Relaxed structures: Fm-3m Al(110) on I-42d CuGaS2(101)

8 cells of Al(110) on 3 of CuGaS2(101), with [1-12] along [1-3-1]; the film is strained by +4.3% and +0.0% in the plane and −1.2% along its normal. The learned potential PET-MAD placed the film on the substrate, for up to three pairs of terminations. DFT then relaxed up to 6 Å on each side of the interface, with the rest of the substrate held and the rest of the film rigid, and the same atoms of each slab alone.

The interface (Al72Cu30Ga30S60), relaxed in r2SCAN+rVV10:
192
Lattice="7.9583 5.8653 0 -7.9583 5.8653 0 0 0 50.4" pbc="T T F"
S -6.631 5.031 7.59
S -1.326 5.031 7.59
S 3.98 5.031 7.59
S 1.266 2.735 8.577
S -1.387 8.601 8.577
S 3.919 8.601 8.577
Ga -5.686 6.636 8.715
Ga -0.381 6.636 8.715
Ga 4.925 6.636 8.715
Ga -2.661 4.394 9.269
Ga 2.645 4.394 9.269
Ga -0.008 10.259 9.269
S -3.904 6.236 9.998
S 1.401 6.236 9.998
S 6.707 6.236 9.998
Cu 0.099 2.175 10.458
Cu -2.554 8.04 10.458
Cu 2.752 8.04 10.458
S -1.339 3.873 11.1
S 3.967 3.873 11.1
S 1.314 9.738 11.1
Cu -5.339 5.646 11.68
Cu -0.033 5.646 11.68
Cu 5.272 5.646 11.68
S 1.327 1.569 12.292
S -1.326 7.435 12.292
S 3.98 7.435 12.292
Ga -2.653 3.332 12.882
Ga 2.653 3.332 12.882
Ga 0 9.197 12.882
S -3.982 5.098 13.473
S 1.324 5.098 13.473
S 6.629 5.098 13.473
Ga 0 0.999 14.065
Ga -2.653 6.865 14.065
Ga 2.653 6.865 14.065
S -1.326 2.767 14.658
S -3.979 8.632 14.658
S 1.326 8.632 14.658
Cu -5.306 4.532 15.248
Cu 0 4.532 15.248
Cu 5.306 4.532 15.248
S -6.629 6.298 15.839
S -1.324 6.298 15.839
S 3.982 6.298 15.839
Cu -2.653 2.199 16.43
Cu 2.653 2.199 16.43
Cu 0 8.065 16.43
S -3.979 3.964 17.02
S 1.326 3.964 17.02
S -1.326 9.83 17.02
Ga -2.653 5.732 17.613
Ga 2.653 5.732 17.613
Ga 0 11.597 17.613
S -1.329 1.633 18.205
S -3.982 7.498 18.205
S 1.324 7.498 18.205
Ga 0 3.399 18.796
Ga -2.653 9.264 18.796
Ga 2.653 9.264 18.796
S -6.632 5.166 19.39
S -1.326 5.166 19.39
S 3.979 5.166 19.39
Cu -5.306 6.931 19.979
Cu 0 6.932 19.979
Cu 5.306 6.931 19.979
S 1.329 2.832 20.571
S -1.324 8.698 20.571
S 3.982 8.698 20.571
Cu -2.653 4.599 21.162
Cu 2.653 4.599 21.162
Cu 0 10.464 21.162
S -3.979 6.364 21.752
S 1.326 6.364 21.752
S 6.632 6.364 21.752
Ga 0 2.266 22.345
Ga -2.653 8.131 22.345
Ga 2.653 8.131 22.345
S -1.329 4.032 22.937
S 3.977 4.032 22.937
S 1.324 9.898 22.937
Ga -5.306 5.798 23.528
Ga 0 5.798 23.528
Ga 5.306 5.799 23.528
S 1.326 1.701 24.122
S -1.326 7.566 24.122
S 3.979 7.566 24.122
Cu -2.653 3.466 24.711
Cu 2.653 3.466 24.711
Cu 0 9.331 24.711
S -3.972 5.239 25.306
S 1.317 5.239 25.308
S 6.647 5.222 25.305
Cu 0.046 1.085 25.922
Cu 2.749 6.919 25.939
Cu -2.622 6.976 25.92
S -1.288 2.885 26.385
S 1.418 8.731 26.372
S -3.921 8.785 26.438
Ga -5.302 4.664 27.082
Ga -0.042 4.669 27.067
Ga 5.346 4.685 27.119
S -6.628 6.41 27.73
S -1.368 6.427 27.753
S 3.999 6.371 27.759
Ga -2.626 2.303 28.114
Ga 2.628 2.402 28.129
Ga 0.106 8.141 28.12
S -3.89 4.105 28.82
S 1.336 4.152 28.774
S -1.059 9.971 28.773
Cu -2.678 5.944 29.685
S 1.566 7.428 29.739
S -1.285 1.746 29.849
Cu -7.618 5.936 29.883
S -4.242 7.662 30.027
Cu 0.141 3.345 30.589
Cu 3.141 8.977 30.714
Cu 3.287 6.302 30.857
Cu -0.911 9.748 31.028
Al 1.794 1.629 31.513
Al -2.392 7.634 31.675
Al 5.258 7.649 31.689
Al -2.432 4.755 31.799
Al 1.431 10.659 31.781
Al 1.685 4.621 31.926
Al 4.941 4.779 31.854
Al 1.066 7.84 31.883
Al -0.511 3.191 33.026
Al 7.251 6.158 33.026
Al 3.367 9.189 33.132
Al -0.503 6.12 33.236
Al -4.511 6.167 33.189
Al 3.419 3.089 33.308
Al 3.262 6.385 33.317
Al -0.697 9.206 33.314
Al 1.325 1.741 34.573
Al -2.545 4.718 34.578
Al 1.416 4.655 34.646
Al 5.258 4.807 34.627
Al -2.54 7.612 34.634
Al 5.339 7.717 34.577
Al 1.363 10.651 34.588
Al 1.327 7.771 34.666
Al 3.36 3.231 36.038
Al -0.623 3.252 35.985
Al -4.602 6.206 35.992
Al -0.599 6.189 36.015
Al 3.343 6.237 36.042
Al 7.308 6.218 35.961
Al 3.356 9.191 36.001
Al -0.638 9.19 36.065
Al 1.356 1.821 37.41
Al -2.623 4.753 37.41
Al 1.356 4.753 37.41
Al 5.335 4.753 37.41
Al -2.623 7.686 37.41
Al 1.356 7.686 37.41
Al 5.335 7.686 37.41
Al 1.356 10.619 37.41
Al -0.636 3.284 38.821
Al 3.344 3.284 38.821
Al -4.615 6.216 38.821
Al -0.636 6.216 38.821
Al 3.344 6.216 38.821
Al 7.323 6.216 38.821
Al -0.636 9.149 38.821
Al 3.344 9.149 38.821
Al 1.355 1.816 40.172
Al -2.624 4.748 40.172
Al 1.355 4.748 40.172
Al 5.334 4.748 40.172
Al -2.624 7.681 40.172
Al 1.355 7.681 40.172
Al 5.334 7.681 40.172
Al 1.355 10.614 40.172
Al -0.635 3.278 41.636
Al 3.344 3.278 41.636
Al -4.614 6.211 41.636
Al -0.635 6.211 41.636
Al 3.344 6.211 41.636
Al 7.323 6.211 41.636
Al -0.635 9.144 41.636
Al 3.344 9.144 41.636
Al 1.355 1.81 42.909
Al -2.624 4.743 42.909
Al 1.355 4.743 42.909
Al 5.334 4.743 42.909
Al -2.624 7.676 42.909
Al 1.355 7.676 42.909
Al 5.334 7.676 42.909
Al 1.355 10.608 42.909

The strained slab of Fm-3m Al(110) alone (Al72), relaxed in r2SCAN+rVV10:
72
Lattice="7.9583 5.8653 0 -7.9583 5.8653 0 0 0 24" pbc="T T F"
Al 1.403 1.835 6.456
Al -2.577 4.768 6.456
Al 1.402 4.768 6.456
Al 5.382 4.768 6.455
Al -2.577 7.701 6.455
Al 1.402 7.7 6.456
Al 5.382 7.7 6.456
Al 1.403 10.633 6.456
Al -0.587 3.301 7.739
Al 3.392 3.301 7.739
Al -4.566 6.234 7.739
Al -0.587 6.234 7.739
Al 3.392 6.234 7.739
Al 7.372 6.233 7.739
Al -0.587 9.166 7.739
Al 3.392 9.166 7.739
Al 1.403 1.837 9.225
Al -2.576 4.769 9.224
Al 1.403 4.77 9.224
Al 5.382 4.769 9.224
Al -2.576 7.702 9.224
Al 1.403 7.702 9.224
Al 5.382 7.702 9.224
Al 1.403 10.635 9.225
Al -0.586 3.304 10.582
Al 3.393 3.304 10.582
Al -4.565 6.237 10.582
Al -0.586 6.237 10.582
Al 3.393 6.237 10.582
Al 7.372 6.237 10.582
Al -0.586 9.169 10.582
Al 3.393 9.169 10.582
Al 1.403 1.841 11.996
Al -2.576 4.774 11.996
Al 1.403 4.774 11.996
Al 5.383 4.774 11.996
Al -2.576 7.706 11.996
Al 1.403 7.706 11.996
Al 5.383 7.706 11.996
Al 1.403 10.639 11.996
Al -0.588 3.304 13.407
Al 3.391 3.304 13.407
Al -4.568 6.237 13.407
Al -0.588 6.237 13.407
Al 3.391 6.237 13.407
Al 7.37 6.237 13.407
Al -0.588 9.169 13.407
Al 3.391 9.169 13.407
Al 1.402 1.836 14.758
Al -2.577 4.768 14.758
Al 1.402 4.768 14.758
Al 5.381 4.768 14.758
Al -2.577 7.701 14.758
Al 1.402 7.701 14.758
Al 5.381 7.701 14.758
Al 1.402 10.634 14.758
Al -0.588 3.299 16.223
Al 3.391 3.299 16.223
Al -4.567 6.231 16.223
Al -0.588 6.231 16.223
Al 3.391 6.231 16.223
Al 7.371 6.231 16.223
Al -0.588 9.164 16.223
Al 3.391 9.164 16.223
Al 1.402 1.83 17.495
Al -2.577 4.763 17.495
Al 1.402 4.763 17.495
Al 5.381 4.763 17.495
Al -2.577 7.696 17.495
Al 1.402 7.696 17.495
Al 5.381 7.696 17.495
Al 1.402 10.628 17.495

The interface (Al72Cu30Ga30S60), relaxed in r2SCAN+rVV10:
192
Lattice="7.9583 5.8653 0 -7.9583 5.8653 0 0 0 50.4" pbc="T T F"
S -1.647 1.563 7.564
S -4.299 7.428 7.564
S 1.006 7.428 7.564
Cu -0.073 0.267 8.118
Cu -2.726 6.132 8.118
Cu 2.58 6.132 8.118
Cu -0.305 2.854 8.77
Cu -2.958 8.719 8.77
Cu 2.348 8.719 8.77
S -6.537 4.95 9.07
S -1.231 4.95 9.07
S 4.074 4.95 9.07
Ga -5.22 6.821 9.521
Ga 0.085 6.821 9.521
Ga 5.391 6.821 9.521
S 1.361 2.685 10.226
S -1.292 8.55 10.226
S 4.013 8.55 10.226
Ga -2.66 4.486 10.816
Ga 2.645 4.486 10.816
Ga -0.008 10.351 10.816
S -3.987 6.245 11.4
S 1.318 6.245 11.4
S 6.624 6.245 11.4
Cu 0.001 2.138 11.978
Cu -2.652 8.004 11.978
Cu 2.654 8.004 11.978
S -1.324 3.899 12.577
S 3.982 3.899 12.577
S 1.329 9.764 12.577
Cu -5.306 5.665 13.168
Cu 0 5.665 13.168
Cu 5.306 5.665 13.168
S 1.326 1.565 13.758
S -1.326 7.43 13.758
S 3.979 7.43 13.758
Ga -2.653 3.332 14.351
Ga 2.653 3.332 14.351
Ga 0 9.197 14.351
S -3.982 5.098 14.943
S 1.324 5.098 14.943
S 6.629 5.098 14.943
Ga 0 0.999 15.534
Ga -2.653 6.865 15.534
Ga 2.653 6.865 15.534
S -1.326 2.767 16.128
S -3.979 8.632 16.128
S 1.326 8.632 16.128
Cu -5.306 4.532 16.717
Cu 0 4.532 16.717
Cu 5.306 4.532 16.717
S -6.629 6.298 17.309
S -1.324 6.298 17.309
S 3.982 6.298 17.309
Cu -2.653 2.199 17.9
Cu 2.653 2.199 17.9
Cu 0 8.065 17.9
S -3.979 3.964 18.49
S 1.326 3.964 18.49
S -1.326 9.83 18.49
Ga -2.653 5.732 19.083
Ga 2.653 5.732 19.083
Ga 0 11.597 19.083
S -1.329 1.633 19.675
S -3.982 7.498 19.675
S 1.324 7.498 19.675
Ga 0 3.399 20.266
Ga -2.653 9.264 20.266
Ga 2.653 9.264 20.266
S -6.632 5.166 20.86
S -1.326 5.166 20.86
S 3.979 5.166 20.86
Cu -5.306 6.931 21.449
Cu 0 6.932 21.449
Cu 5.306 6.931 21.449
S 1.329 2.832 22.041
S -1.324 8.698 22.041
S 3.982 8.698 22.041
Cu -2.653 4.599 22.632
Cu 2.653 4.599 22.632
Cu 0 10.464 22.632
S -3.979 6.364 23.221
S 1.326 6.364 23.221
S 6.632 6.364 23.221
Ga 0 2.266 23.815
Ga -2.653 8.131 23.815
Ga 2.653 8.131 23.815
S -1.329 4.032 24.407
S 3.977 4.032 24.407
S 1.324 9.898 24.407
Ga -5.317 5.804 24.986
Ga 0.009 5.804 24.982
Ga 5.32 5.793 24.996
S 1.279 1.667 25.611
S 3.969 7.53 25.616
S -1.298 7.58 25.563
Cu 2.576 3.454 26.1
Cu -2.684 3.452 26.186
Cu 0.054 9.308 26.221
S 1.361 5.257 26.724
S -4.022 5.224 26.759
S 6.668 5.222 26.762
Cu -2.656 6.975 27.275
Cu -0.012 1.153 27.456
Cu 2.744 6.965 27.499
S -4.027 8.708 27.794
S -1.436 2.826 28.004
S 1.401 8.756 27.992
Ga -0.102 4.586 28.347
Ga 5.216 4.606 28.395
Ga -5.374 4.747 28.561
S -1.322 6.358 28.978
S 4.149 6.419 29.288
S -6.641 6.518 29.257
Ga 0.166 7.881 29.744
Ga 2.965 2.337 29.85
S 1.414 4.138 30.005
S -1.53 9.589 30.139
S -3.743 4.698 30.183
Ga -1.78 1.918 30.256
Al 0.336 0.592 31.61
Al 4.587 3.404 31.742
Al 4.137 6.316 31.713
Al -3.69 6.443 31.799
Al -3.69 3.244 31.913
Al 0.315 3.486 31.896
Al 0.388 6.5 31.946
Al 0.224 9.489 31.968
Al -1.643 4.954 33.137
Al -1.652 2.045 33.188
Al 2.26 1.994 33.159
Al 2.363 4.894 33.2
Al -5.702 4.974 33.191
Al 6.257 5.156 33.191
Al -1.678 7.801 33.22
Al 2.298 7.915 33.228
Al 0.31 0.599 34.646
Al -3.655 3.541 34.633
Al 4.305 3.459 34.602
Al -3.688 6.41 34.63
Al 4.276 6.474 34.648
Al 0.307 3.536 34.673
Al 0.347 6.453 34.683
Al 0.296 9.389 34.69
Al 2.316 2.05 36.006
Al -1.687 2.073 36.03
Al -5.658 4.997 36.022
Al -1.689 4.982 36.002
Al 2.309 4.979 36.01
Al 6.27 5.001 36.009
Al -1.69 7.912 36.009
Al 2.3 7.93 36.026
Al 0.308 0.595 37.417
Al -3.671 3.528 37.417
Al 0.308 3.528 37.417
Al 4.287 3.528 37.417
Al -3.671 6.46 37.417
Al 0.308 6.46 37.417
Al 4.287 6.46 37.417
Al 0.308 9.393 37.417
Al -1.684 2.058 38.828
Al 2.295 2.058 38.828
Al -5.663 4.99 38.828
Al -1.684 4.99 38.828
Al 2.296 4.99 38.828
Al 6.275 4.99 38.828
Al -1.684 7.923 38.828
Al 2.295 7.923 38.828
Al 0.307 0.59 40.179
Al -3.672 3.522 40.179
Al 0.307 3.522 40.179
Al 4.286 3.522 40.179
Al -3.672 6.455 40.179
Al 0.307 6.455 40.179
Al 4.286 6.455 40.179
Al 0.307 9.388 40.179
Al -1.683 2.053 41.643
Al 2.296 2.053 41.643
Al -5.662 4.985 41.643
Al -1.683 4.985 41.643
Al 2.296 4.985 41.643
Al 6.275 4.985 41.643
Al -1.683 7.918 41.643
Al 2.296 7.918 41.643
Al 0.307 0.584 42.916
Al -3.672 3.517 42.916
Al 0.307 3.517 42.916
Al 4.286 3.517 42.916
Al -3.672 6.45 42.916
Al 0.307 6.45 42.916
Al 4.286 6.45 42.916
Al 0.307 9.382 42.916
